Relaxed structures: Pca21 ZrO2(110) on Pnma BaI2(101)

2 cells of ZrO2(110) on 1 of BaI2(101), with [001] along [010]; the film is strained by +3.9% and −4.9% in the plane and +0.9% along its normal. The learned potential PET-MAD placed the film on the substrate, for up to three pairs of terminations. DFT then relaxed up to 6 Å on each side of the interface, with the rest of the substrate held and the rest of the film rigid, and the same atoms of each slab alone.

The interface (12 Ba, 24 I, 80 O and 40 Zr atoms), relaxed in r2SCAN+rVV10:
156
Lattice="5.2851 0 0 0 13.9117 0 0 0 53.76" pbc="T T F"
I 1.317 13.373 7.33
I 1.323 7.222 7.691
Ba 3.966 5.213 8.307
I 3.962 10.055 9.125
I 1.325 3.167 9.222
Ba 3.956 13.473 9.422
Ba 1.32 9.068 11.116
I 3.964 6.173 11.451
I 1.32 12.618 11.795
I 3.966 1.878 12.159
Ba 1.321 3.993 12.858
I 3.964 9.922 13.26
I 1.321 7.142 14.264
Ba 3.964 13.071 14.665
I 1.321 1.336 15.22
I 3.964 4.459 15.85
I 1.321 11.11 16.216
Ba 3.964 8.084 16.303
I 3.964 0.266 18.147
Ba 1.321 3.292 18.06
I 1.321 6.917 18.513
I 3.964 10.04 19.143
Ba 1.321 12.217 19.698
I 3.964 4.234 20.099
I 1.321 1.454 21.103
Ba 3.964 7.383 21.505
I 1.322 9.518 22.122
I 3.946 12.674 22.523
Ba 3.958 2.456 23.206
I 1.333 5.49 23.151
Ba 1.28 11.716 24.738
I 1.309 1.316 25.145
I 3.987 8.81 25.382
I 3.992 4.463 26.214
Ba 1.346 6.712 26.727
I 3.917 12.677 26.677
O 3.06 6.733 28.53
O 5.198 9.97 29.038
O 5.217 3.175 29.124
O 2.224 0.407 29.185
O 2.698 3.173 29.219
O 2.65 9.855 29.17
Zr 3.945 4.857 29.304
O 0.15 6.576 29.32
Zr 3.924 11.581 29.429
Zr 3.935 8.291 29.456
Zr 3.887 1.485 29.559
O 4.831 13.458 29.713
O 2.124 11.934 30.397
O 2.408 5.155 30.624
Zr 1.308 3.247 30.744
Zr 1.288 10.035 30.767
Zr 1.302 13.773 30.869
O 2.512 8.171 31.066
O 5.267 1.622 31.211
O 4.994 4.68 31.181
Zr 1.055 6.574 31.164
O 5.133 8.436 31.198
O 4.76 11.201 31.248
O 2.661 1.571 31.303
O 2.134 10.502 32.649
O 1.954 3.738 32.747
O 5.181 13.411 32.701
O 5.099 6.532 32.802
O 2.522 13.298 32.799
O 2.476 6.375 32.925
Zr 3.886 1.121 32.96
Zr 3.759 8.165 32.972
Zr 3.791 4.745 33.062
Zr 3.869 11.709 33.065
O 4.611 2.919 33.522
O 4.703 9.834 33.57
O 1.963 1.473 34.062
O 1.963 8.428 34.062
Zr 1.198 6.56 34.585
Zr 1.198 13.516 34.585
Zr 1.183 3.2 34.725
Zr 1.183 10.156 34.725
O 5.14 4.945 34.843
O 5.14 11.9 34.843
O 4.562 0.615 34.919
O 2.518 4.825 34.948
O 4.562 7.571 34.919
O 2.518 11.781 34.948
O 1.918 0.119 36.421
O 5.161 2.863 36.394
O 1.918 7.075 36.421
O 5.161 9.819 36.394
O 2.496 2.744 36.5
O 2.496 9.7 36.5
Zr 3.826 4.491 36.618
Zr 3.826 11.447 36.618
Zr 3.841 1.13 36.755
Zr 3.841 8.086 36.755
O 4.604 6.219 37.278
O 4.604 13.174 37.278
O 1.963 4.811 37.747
O 1.963 11.767 37.747
Zr 1.198 2.942 38.27
Zr 1.198 9.898 38.27
Zr 1.183 6.538 38.41
Zr 1.183 13.494 38.41
O 5.14 1.327 38.528
O 5.14 8.283 38.528
O 2.518 1.207 38.633
O 4.562 3.953 38.604
O 2.518 8.163 38.633
O 4.562 10.909 38.604
O 1.918 3.457 40.106
O 5.161 6.202 40.079
O 1.918 10.413 40.106
O 5.161 13.158 40.079
O 2.496 6.083 40.184
O 2.496 13.039 40.184
Zr 3.826 0.873 40.303
Zr 3.826 7.829 40.303
Zr 3.841 4.468 40.44
Zr 3.841 11.424 40.44
O 4.604 2.601 40.963
O 4.604 9.557 40.963
O 2.11 1.168 41.514
O 2.11 8.123 41.514
Zr 1.21 6.287 42.019
Zr 1.21 13.243 42.019
Zr 1.13 2.829 42.073
O 5.153 4.679 42.083
Zr 1.13 9.785 42.073
O 5.153 11.635 42.083
O 2.484 4.447 42.275
O 2.484 11.403 42.275
O 4.889 0.579 42.367
O 4.889 7.535 42.367
O 2.455 6.434 43.798
O 2.455 13.39 43.798
O 2.598 2.479 43.864
Zr 3.802 4.398 43.865
O 2.598 9.435 43.864
Zr 3.802 11.354 43.865
O 5.265 2.833 44.004
O 5.265 9.789 44.004
Zr 4.038 0.904 44.386
O 5.123 5.935 44.365
Zr 4.038 7.859 44.386
O 5.123 12.89 44.365
Zr 1.411 2.683 45.609
O 2.847 4.491 45.572
Zr 1.411 9.639 45.609
O 2.847 11.447 45.572
Zr 1.393 6.089 45.65
Zr 1.393 13.045 45.65
O 0.188 0.999 45.854
O 0.188 7.955 45.854
O 2.686 0.9 45.99
O 2.686 7.855 45.99
O 0.595 4.319 46.427
O 0.595 11.275 46.427

The strained slab of Pca21 ZrO2(110) alone (80 O and 40 Zr atoms), relaxed in r2SCAN+rVV10:
120
Lattice="5.2851 0 0 0 13.9117 0 0 0 32" pbc="T T F"
O 3.238 6.705 7.088
O 3.237 13.66 7.088
O 0.061 3.178 7.521
O 0.061 10.134 7.52
O 2.842 3.073 7.669
O 2.842 10.029 7.669
Zr 4.055 1.382 7.898
Zr 4.033 4.932 7.855
O 0.203 6.542 7.947
Zr 4.055 8.338 7.898
Zr 4.033 11.888 7.855
O 0.203 13.497 7.947
Zr 1.392 3.17 9.13
O 2.485 5.093 9.148
Zr 1.392 10.126 9.129
O 2.485 12.049 9.148
O 2.621 1.24 9.508
O 2.621 8.196 9.507
O 5.242 1.597 9.649
Zr 1.159 6.631 9.648
O 5.242 8.553 9.648
Zr 1.159 13.587 9.648
O 5.104 4.596 9.71
O 5.104 11.551 9.71
O 2.249 3.494 11.147
O 2.25 10.449 11.146
O 5.122 6.582 11.239
O 5.122 13.538 11.239
Zr 3.769 1.252 11.435
O 2.506 6.351 11.425
Zr 3.769 8.208 11.435
O 2.507 13.307 11.425
Zr 3.853 4.745 11.489
Zr 3.853 11.7 11.489
O 4.755 2.91 11.992
O 4.756 9.866 11.992
O 1.962 1.478 12.55
O 1.962 8.434 12.55
Zr 1.198 6.565 13.073
Zr 1.198 13.521 13.073
Zr 1.183 3.205 13.213
Zr 1.183 10.161 13.213
O 5.14 4.95 13.331
O 5.14 11.906 13.331
O 4.562 0.621 13.407
O 2.517 4.83 13.436
O 4.562 7.576 13.407
O 2.517 11.786 13.436
O 1.917 0.124 14.909
O 5.16 2.869 14.882
O 1.917 7.08 14.909
O 5.16 9.825 14.882
O 2.496 2.75 14.987
O 2.496 9.706 14.987
Zr 3.826 4.496 15.105
Zr 3.826 11.452 15.105
Zr 3.84 1.135 15.242
Zr 3.84 8.091 15.242
O 4.603 6.224 15.766
O 4.603 13.18 15.766
O 1.962 4.816 16.235
O 1.962 11.772 16.235
Zr 1.198 2.948 16.758
Zr 1.198 9.903 16.758
Zr 1.183 6.544 16.898
Zr 1.183 13.499 16.898
O 5.14 1.332 17.016
O 5.14 8.288 17.016
O 2.517 1.213 17.121
O 4.562 3.959 17.092
O 2.517 8.168 17.121
O 4.562 10.915 17.092
O 1.917 3.462 18.594
O 5.16 6.207 18.567
O 1.917 10.418 18.594
O 5.16 13.163 18.567
O 2.496 6.088 18.672
O 2.496 13.044 18.672
Zr 3.826 0.878 18.79
Zr 3.826 7.834 18.79
Zr 3.84 4.473 18.927
Zr 3.84 11.429 18.927
O 4.603 2.606 19.451
O 4.603 9.562 19.451
O 2.11 1.173 20.002
O 2.11 8.129 20.002
Zr 1.21 6.293 20.507
Zr 1.21 13.249 20.507
Zr 1.13 2.834 20.561
O 5.153 4.684 20.571
Zr 1.13 9.79 20.561
O 5.153 11.64 20.571
O 2.484 4.453 20.763
O 2.484 11.409 20.763
O 4.889 0.585 20.855
O 4.889 7.54 20.855
O 2.455 6.439 22.285
O 2.455 13.395 22.285
O 2.598 2.484 22.351
Zr 3.802 4.403 22.353
O 2.598 9.44 22.351
Zr 3.802 11.359 22.353
O 5.264 2.839 22.491
O 5.264 9.795 22.491
Zr 4.038 0.909 22.873
O 5.123 5.94 22.852
Zr 4.038 7.865 22.873
O 5.123 12.896 22.852
Zr 1.41 2.688 24.097
O 2.847 4.496 24.06
Zr 1.393 6.095 24.138
Zr 1.41 9.644 24.097
O 2.847 11.452 24.06
Zr 1.393 13.051 24.138
O 0.188 1.004 24.342
O 0.188 7.96 24.342
O 2.685 0.905 24.478
O 2.685 7.861 24.478
O 0.594 4.325 24.915
O 0.594 11.28 24.915

The interface (12 Ba, 24 I, 80 O and 40 Zr atoms), relaxed in r2SCAN+rVV10:
156
Lattice="5.2851 0 0 0 13.9117 0 0 0 53.76" pbc="T T F"
I 4.001 1.559 6.943
I 1.32 6.856 8.332
Ba 3.965 4.605 8.504
I 3.961 10.314 9.44
I 1.329 2.726 9.912
Ba 3.949 13.816 9.903
Ba 1.319 8.965 11.399
I 3.965 5.992 11.68
I 1.314 12.635 11.943
I 3.966 1.822 12.745
Ba 1.321 3.993 13.239
I 3.964 9.922 13.64
I 1.321 7.142 14.645
Ba 3.964 13.071 15.046
I 1.321 1.336 15.601
I 3.964 4.459 16.23
I 1.321 11.11 16.596
Ba 3.964 8.084 16.683
Ba 1.321 3.292 18.441
I 3.964 0.266 18.528
I 1.321 6.917 18.894
I 3.964 10.04 19.523
Ba 1.321 12.217 20.078
I 3.964 4.234 20.48
I 1.321 1.454 21.484
Ba 3.964 7.383 21.885
I 1.335 9.491 22.474
I 3.901 12.695 22.812
Ba 3.929 2.519 23.617
I 1.403 5.469 23.594
Ba 1.182 11.755 24.973
I 1.264 1.332 25.568
I 4.208 8.713 25.785
I 4.148 4.563 26.784
I 3.815 12.428 26.893
Ba 1.528 6.88 27.256
O 0.115 6.746 29.381
O 2.354 9.343 29.437
O 2.852 6.69 29.515
O 0.257 13.773 29.494
O 3.007 3.042 29.623
O 2.986 13.906 29.695
Zr 4.074 4.917 29.833
Zr 4.24 12.215 29.791
Zr 4.064 8.382 29.91
O 5.053 10.287 29.904
Zr 4.31 1.54 29.99
O 0.221 3.35 29.96
O 2.428 11.744 30.741
O 2.441 4.891 31.074
Zr 1.494 6.679 31.208
Zr 1.506 10.01 31.193
Zr 1.626 13.633 31.24
Zr 1.655 3.097 31.416
O 4.983 5.524 31.598
O 0.155 8.303 31.554
O 5.064 12.485 31.637
O 0.297 1.357 31.651
O 2.967 1.478 31.678
O 2.861 8.363 31.655
O 0.28 3.434 33.097
O 0.257 10.355 33.078
O 2.349 13.132 33.108
O 2.273 6.209 33.159
O 2.886 10.492 33.208
O 2.912 3.526 33.272
Zr 4.245 1.796 33.394
Zr 4.193 8.765 33.351
Zr 4.192 5.168 33.49
Zr 4.224 12.063 33.494
O 5.007 0.041 33.981
O 4.982 7.014 33.962
O 2.35 1.472 34.451
O 2.35 8.428 34.451
Zr 1.586 3.341 34.975
Zr 1.586 10.297 34.975
Zr 1.57 6.701 35.114
Zr 1.57 13.657 35.114
O 0.242 4.957 35.233
O 0.242 11.912 35.233
O 4.949 2.33 35.309
O 2.905 5.076 35.337
O 4.949 9.286 35.309
O 2.905 12.032 35.337
O 0.263 0.082 36.784
O 2.305 2.826 36.81
O 0.263 7.038 36.784
O 2.305 9.782 36.81
O 2.883 0.201 36.889
O 2.883 7.157 36.889
Zr 4.213 5.41 37.007
Zr 4.213 12.366 37.007
Zr 4.228 1.815 37.144
Zr 4.228 8.771 37.144
O 4.991 3.682 37.667
O 4.991 10.638 37.667
O 2.35 5.09 38.136
O 2.35 12.046 38.136
Zr 1.586 0.003 38.66
Zr 1.586 6.959 38.66
Zr 1.57 3.363 38.799
Zr 1.57 10.319 38.799
O 0.242 1.618 38.917
O 0.242 8.574 38.917
O 2.905 1.738 39.022
O 4.949 5.948 38.994
O 2.905 8.694 39.022
O 4.949 12.904 38.994
O 0.263 3.699 40.469
O 2.305 6.444 40.495
O 0.263 10.655 40.469
O 2.305 13.4 40.495
O 2.883 3.818 40.574
O 2.883 10.774 40.574
Zr 4.213 2.072 40.692
Zr 4.213 9.028 40.692
Zr 4.228 5.433 40.829
Zr 4.228 12.389 40.829
O 4.991 0.344 41.352
O 4.991 7.3 41.352
O 2.498 1.778 41.904
O 2.498 8.733 41.904
Zr 1.598 3.614 42.408
Zr 1.598 10.569 42.408
Zr 1.517 0.116 42.462
O 0.256 5.222 42.473
Zr 1.517 7.072 42.462
O 0.256 12.178 42.473
O 2.871 5.454 42.664
O 2.871 12.41 42.664
O 5.277 2.366 42.756
O 5.277 9.322 42.756
O 2.842 3.467 44.187
O 2.842 10.423 44.187
O 2.985 0.466 44.253
Zr 4.189 5.503 44.254
O 2.985 7.422 44.253
Zr 4.189 12.459 44.254
O 0.367 0.112 44.393
O 0.367 7.068 44.393
Zr 4.425 2.042 44.775
O 0.225 3.966 44.754
Zr 4.425 8.997 44.775
O 0.225 10.922 44.754
Zr 1.798 0.262 45.998
Zr 1.78 3.812 46.039
O 3.234 5.41 45.961
Zr 1.798 7.218 45.998
Zr 1.78 10.768 46.039
O 3.234 12.366 45.961
O 0.575 1.946 46.243
O 0.575 8.902 46.243
O 3.073 2.046 46.379
O 3.073 9.002 46.379
O 0.982 5.582 46.816
O 0.982 12.538 46.816

The interface (12 Ba, 24 I, 80 O and 40 Zr atoms), relaxed in r2SCAN+rVV10:
156
Lattice="5.2851 0 0 0 13.9117 0 0 0 53.76" pbc="T T F"
I 1.317 13.373 7.077
I 1.323 7.222 7.438
Ba 3.966 5.213 8.054
I 3.962 10.055 8.872
I 1.325 3.167 8.969
Ba 3.956 13.473 9.169
Ba 1.32 9.068 10.863
I 3.964 6.173 11.198
I 1.32 12.618 11.542
I 3.966 1.878 11.906
Ba 1.321 3.993 12.605
I 3.964 9.922 13.007
I 1.321 7.142 14.011
Ba 3.964 13.071 14.412
I 1.321 1.336 14.967
I 3.964 4.459 15.597
Ba 3.964 8.084 16.05
I 1.321 11.11 15.963
Ba 1.321 3.292 17.807
I 3.964 0.266 17.894
I 1.321 6.917 18.26
I 3.964 10.04 18.89
Ba 1.321 12.217 19.445
I 3.964 4.234 19.846
I 1.321 1.454 20.85
Ba 3.964 7.383 21.252
I 1.304 9.517 21.803
I 4.069 12.728 22.2
Ba 3.991 2.549 23.001
I 1.255 5.336 23.006
Ba 1.523 11.818 24.285
I 3.753 8.33 24.759
I 1.377 1.272 25.009
I 3.899 4.47 26.388
I 4.19 11.777 26.403
Ba 1.125 6.843 26.75
O 4.444 7.543 28.434
O 4.402 0.688 28.451
Zr 3.913 12.776 29.197
Zr 4.09 2.399 29.333
O 2.66 3.917 29.295
O 1.995 6.77 29.328
Zr 3.767 5.713 29.401
Zr 4.138 9.338 29.393
O 0.088 10.918 29.4
O 2.793 10.888 29.36
O 5.27 4.062 29.463
O 2.103 13.549 29.515
O 2.771 1.974 30.89
O 2.784 8.904 30.899
O 4.793 13.199 30.943
O 0.116 1.896 30.959
Zr 1.414 3.645 30.974
O 4.855 6.276 30.968
O 0.134 8.857 30.99
Zr 1.44 10.639 30.966
Zr 1.451 7.237 31.242
Zr 1.451 0.249 31.257
O 2.442 5.372 31.492
O 2.193 12.286 31.837
O 4.904 3.968 32.248
O 4.806 10.9 32.218
Zr 4.091 2.103 32.773
Zr 4.067 9.062 32.801
Zr 4.106 5.672 32.931
Zr 4.081 12.629 32.917
O 2.759 0.482 33.037
O 2.748 7.375 33.018
O 0.131 0.366 33.138
O 2.204 3.172 33.07
O 0.148 7.306 33.136
O 2.168 10.018 33.103
O 4.828 2.591 34.596
O 2.786 5.336 34.569
O 4.828 9.547 34.596
O 2.786 12.291 34.569
O 0.121 5.217 34.674
O 0.121 12.172 34.674
Zr 1.451 0.007 34.792
Zr 1.451 6.963 34.792
Zr 1.466 3.602 34.929
Zr 1.466 10.558 34.929
O 2.229 1.735 35.453
O 2.229 8.691 35.453
O 4.873 0.327 35.921
O 4.873 7.283 35.921
Zr 4.109 5.415 36.445
Zr 4.109 12.37 36.445
Zr 4.094 2.055 36.585
Zr 4.094 9.011 36.585
O 2.765 3.799 36.703
O 2.765 10.755 36.703
O 0.143 3.679 36.807
O 2.188 6.426 36.779
O 0.143 10.635 36.807
O 2.188 13.381 36.779
O 2.786 1.718 38.254
O 4.828 5.929 38.28
O 2.786 8.674 38.254
O 4.828 12.885 38.28
O 0.121 1.599 38.359
O 0.121 8.555 38.359
Zr 1.451 3.345 38.477
Zr 1.451 10.301 38.477
Zr 1.466 6.94 38.614
Zr 1.466 13.896 38.614
O 2.229 5.073 39.138
O 2.229 12.029 39.138
O 4.873 3.665 39.606
O 4.873 10.621 39.606
Zr 4.109 1.797 40.13
Zr 4.109 8.753 40.13
Zr 4.094 5.393 40.27
Zr 4.094 12.349 40.27
O 2.765 0.182 40.388
O 2.765 7.137 40.388
O 0.143 0.062 40.492
O 2.188 2.808 40.464
O 0.143 7.018 40.492
O 2.188 9.764 40.464
O 2.779 5.046 41.928
O 2.779 12.002 41.928
O 4.839 2.309 41.957
O 0.123 4.941 42.034
O 4.839 9.265 41.957
O 0.123 11.897 42.034
Zr 1.441 6.689 42.125
Zr 1.441 13.645 42.125
Zr 1.432 3.273 42.268
Zr 1.432 10.229 42.268
O 2.203 1.427 42.872
O 2.203 8.383 42.872
O 4.855 0.075 43.28
O 4.855 7.031 43.28
Zr 4.111 5.122 43.775
Zr 4.111 12.078 43.775
O 2.789 3.478 44.093
O 2.114 6.061 44.113
O 2.789 10.434 44.093
O 2.114 13.017 44.113
Zr 4.077 1.701 44.158
O 0.126 3.402 44.18
Zr 4.077 8.657 44.158
O 0.126 10.358 44.18
O 4.735 5.716 45.546
O 4.735 12.672 45.546
O 2.712 1.37 45.744
Zr 1.5 3.012 45.672
O 2.712 8.326 45.744
Zr 1.5 9.968 45.672
O 0.152 1.44 45.817
Zr 1.255 6.519 45.803
O 0.152 8.396 45.817
Zr 1.255 13.475 45.803
O 1.731 4.721 46.664
O 1.731 11.676 46.664

The strained slab of Pca21 ZrO2(110) alone (80 O and 40 Zr atoms), relaxed in r2SCAN+rVV10:
120
Lattice="5.2851 0 0 0 13.9117 0 0 0 32" pbc="T T F"
O 4.37 0.678 6.864
O 4.37 7.634 6.864
O 2.792 3.972 7.72
Zr 3.911 5.843 7.721
O 2.793 10.928 7.72
Zr 3.911 12.799 7.721
Zr 4.133 2.395 7.849
O 0.065 4.041 7.795
Zr 4.132 9.35 7.849
O 0.065 10.996 7.795
O 2.095 6.636 7.999
O 2.095 13.591 7.998
O 0.146 1.93 9.429
O 2.774 2.014 9.354
Zr 1.433 3.717 9.377
O 4.766 6.306 9.418
O 0.146 8.886 9.429
O 2.774 8.97 9.354
Zr 1.433 10.673 9.376
O 4.766 13.262 9.417
Zr 1.47 0.292 9.754
Zr 1.47 7.248 9.754
O 2.218 5.336 10.259
O 2.218 12.292 10.259
O 4.84 3.982 10.653
O 4.84 10.938 10.652
Zr 4.08 2.134 11.261
Zr 4.08 9.09 11.261
Zr 4.082 5.678 11.402
Zr 4.082 12.633 11.402
O 2.771 0.473 11.5
O 2.771 7.429 11.5
O 0.139 0.367 11.605
O 2.192 3.101 11.576
O 0.139 7.323 11.605
O 2.192 10.057 11.576
O 2.787 5.346 13.04
O 2.787 12.302 13.04
O 4.829 2.602 13.066
O 0.122 5.228 13.145
O 4.829 9.558 13.066
O 0.122 12.183 13.145
Zr 1.452 0.018 13.263
Zr 1.452 6.974 13.263
Zr 1.467 3.613 13.4
Zr 1.467 10.569 13.4
O 2.229 1.746 13.924
O 2.229 8.702 13.924
O 4.874 0.338 14.392
O 4.874 7.294 14.392
Zr 4.109 5.425 14.916
Zr 4.109 12.381 14.916
Zr 4.094 2.066 15.056
Zr 4.094 9.021 15.056
O 2.766 3.81 15.174
O 2.188 6.436 15.25
O 2.766 10.766 15.174
O 2.188 13.392 15.25
O 0.144 3.69 15.278
O 0.144 10.646 15.278
O 2.787 1.729 16.725
O 2.787 8.685 16.725
O 0.122 1.61 16.83
O 4.829 5.94 16.751
O 0.122 8.566 16.83
O 4.829 12.896 16.751
Zr 1.452 3.356 16.948
Zr 1.452 10.312 16.948
Zr 1.467 6.951 17.085
Zr 1.467 13.907 17.085
O 2.229 5.084 17.609
O 2.229 12.04 17.609
O 4.874 3.676 18.077
O 4.874 10.632 18.077
Zr 4.109 1.808 18.601
Zr 4.109 8.764 18.601
Zr 4.094 5.404 18.741
Zr 4.094 12.36 18.741
O 2.766 0.192 18.859
O 2.188 2.819 18.935
O 2.766 7.148 18.859
O 2.188 9.775 18.935
O 0.144 0.073 18.963
O 0.144 7.029 18.963
O 4.84 2.32 20.428
O 2.78 5.057 20.399
O 4.84 9.276 20.428
O 2.78 12.013 20.399
O 0.124 4.952 20.505
O 0.124 11.907 20.505
Zr 1.442 6.7 20.596
Zr 1.442 13.656 20.596
Zr 1.433 3.284 20.739
Zr 1.433 10.239 20.739
O 2.204 1.438 21.343
O 2.204 8.394 21.343
O 4.856 0.086 21.751
O 4.856 7.042 21.751
Zr 4.112 5.133 22.246
Zr 4.112 12.089 22.246
Zr 4.078 1.712 22.629
O 2.79 3.489 22.564
O 2.115 6.071 22.584
Zr 4.078 8.668 22.629
O 2.79 10.445 22.564
O 2.115 13.027 22.584
O 0.127 3.413 22.651
O 0.127 10.369 22.651
O 4.736 5.727 24.017
O 4.736 12.683 24.017
Zr 1.5 3.022 24.143
Zr 1.5 9.978 24.143
O 2.713 1.381 24.215
O 2.713 8.337 24.215
O 0.153 1.451 24.288
Zr 1.256 6.53 24.274
O 0.153 8.407 24.288
Zr 1.256 13.486 24.274
O 1.732 4.731 25.135
O 1.732 11.687 25.135
